Relaxed surfaces of AgPd3S4 (Pm-3n)

Miller indices refer to the conventional cell with roughly a = 6.6 Å. A slab's termination, or an adsorbate's site, needn't be the most stable one. Unless it was free, the lattice is the bulk crystal's, which may come from another functional.

A (100) slab (8 Ag, 24 Pd and 32 S atoms), relaxed in r2SCAN with the first 26 atoms held:
64
Lattice="6.5968 0 0 0 13.1936 0 0 0 27.5936" pbc="T T F"
Pd 3.298 0 12.148
S 1.649 1.649 12.148
S 4.948 1.649 12.148
S 1.649 4.948 12.148
S 4.948 4.948 12.148
Pd 3.298 6.597 12.148
S 1.649 8.246 12.148
S 4.948 8.246 12.148
S 1.649 11.544 12.148
S 4.948 11.544 12.148
Ag 0 0 13.797
Pd 1.649 3.298 13.797
Pd 4.948 3.298 13.797
Ag 0 6.597 13.797
Pd 1.649 9.895 13.797
Pd 4.948 9.895 13.797
Pd 3.298 0 15.446
S 1.649 1.649 15.446
S 4.948 1.649 15.446
S 1.649 4.948 15.446
S 4.948 4.948 15.446
Pd 3.298 6.597 15.446
S 1.649 8.246 15.446
S 4.948 8.246 15.446
S 1.649 11.544 15.446
S 4.948 11.544 15.446
Ag 0 6.597 7.681
S 1.633 1.592 8.722
S 4.964 1.592 8.722
Pd 3.299 3.216 8.723
Pd 3.299 9.977 8.723
S 1.633 11.601 8.722
S 4.964 11.601 8.722
S 1.669 4.945 8.76
S 4.928 4.945 8.76
S 1.669 8.249 8.76
S 4.928 8.249 8.76
Pd 3.298 0 9.148
Pd 3.298 6.597 9.1
Pd 0 1.701 10.425
Pd 0 11.492 10.425
Pd 0 4.842 10.454
Pd 0 8.351 10.454
Ag 3.298 3.297 11.393
Ag 3.298 9.897 11.393
Ag 3.298 3.3 16.201
Ag 3.298 9.893 16.201
Pd 0 1.754 17.14
Pd 0 11.439 17.14
Pd 0 4.895 17.169
Pd 0 8.298 17.169
Pd 3.298 6.597 18.445
Pd 3.298 0 18.494
S 1.669 1.652 18.833
S 4.927 1.652 18.833
S 1.669 11.542 18.833
S 4.927 11.541 18.833
Pd 3.298 3.38 18.871
S 1.633 5.005 18.871
S 4.964 5.005 18.871
S 1.633 8.189 18.871
S 4.964 8.189 18.871
Pd 3.298 9.813 18.871
Ag 0 0 19.913

A (100) slab (4 Ag, 12 Pd and 16 S atoms, net moment 1.4 μB), relaxed in r2SCAN with the first 16 atoms held:
32
Lattice="6.5968 0 0 0 6.5968 0 0 0 25.9444" pbc="T T F"
S 1.649 1.649 10.498
S 4.948 1.649 10.498
Pd 0 3.298 10.498
S 1.649 4.948 10.498
S 4.948 4.948 10.498
Pd 1.649 0 12.148
Pd 4.948 0 12.148
Ag 3.298 3.298 12.148
S 1.649 1.649 13.797
S 4.948 1.649 13.797
Pd 0 3.298 13.797
S 1.649 4.948 13.797
S 4.948 4.948 13.797
Ag 0 0 15.446
Pd 3.298 1.649 15.446
Pd 3.298 4.948 15.446
S 1.668 1.691 7.179
S 4.929 1.691 7.179
S 1.668 4.906 7.179
S 4.929 4.906 7.179
Ag 0 0 7.466
Pd 0 3.298 7.553
Pd 3.298 1.572 8.832
Pd 3.298 5.024 8.832
Pd 0 3.298 16.855
S 1.702 1.78 17.146
S 4.895 1.78 17.146
S 1.702 4.817 17.146
S 4.895 4.817 17.146
Pd 1.427 0 18.426
Pd 5.169 0 18.426
Ag 3.298 3.298 18.441
